Relaxed crystal structures

In2Si2O7 (C2/m), relaxed in r2SCANh:
{"group": "C2/m", "cell": {"a": 6.629, "b": 8.61, "c": 4.701, "beta": 102.84}, "sites": [["In", "4g", 0, 0.3078, 0], ["Si", "4i", 0.2202, 0, 0.41], ["O", "2c", 0, 0, 0.5], ["O", "4i", 0.3897, 0, 0.7171], ["O", "8j", 0.2347, 0.1557, 0.2182]]}

Cd2As2O7 (C2/m), relaxed in r2SCANh:
{"group": "C2/m", "cell": {"a": 6.972, "b": 9.054, "c": 4.864, "beta": 101.78}, "sites": [["Cd", "4g", 0, 0.3044, 0], ["As", "4i", 0.2267, 0, 0.4096], ["O", "2c", 0, 0, 0.5], ["O", "4i", 0.3851, 0, 0.7158], ["O", "8j", 0.2348, 0.1537, 0.2234]]}

Lu2Si2O7 (C2/m), relaxed in r2SCANh:
{"group": "C2/m", "cell": {"a": 6.75, "b": 8.826, "c": 4.717, "beta": 102.08}, "sites": [["Lu", "4g", 0, 0.3076, 0], ["Si", "4i", 0.2198, 0, 0.4113], ["O", "2c", 0, 0, 0.5], ["O", "4i", 0.3842, 0, 0.7151], ["O", "8j", 0.2361, 0.1512, 0.2198]]}

Mg2As2O7 (C2/m), relaxed in r2SCANh:
{"group": "C2/m", "cell": {"a": 6.54, "b": 8.505, "c": 4.764, "beta": 103.4}, "sites": [["Mg", "4g", 0, 0.311, 0], ["As", "4i", 0.2342, 0, 0.4015], ["O", "2c", 0, 0, 0.5], ["O", "4i", 0.4024, 0, 0.7248], ["O", "8j", 0.2335, 0.1636, 0.2095]]}
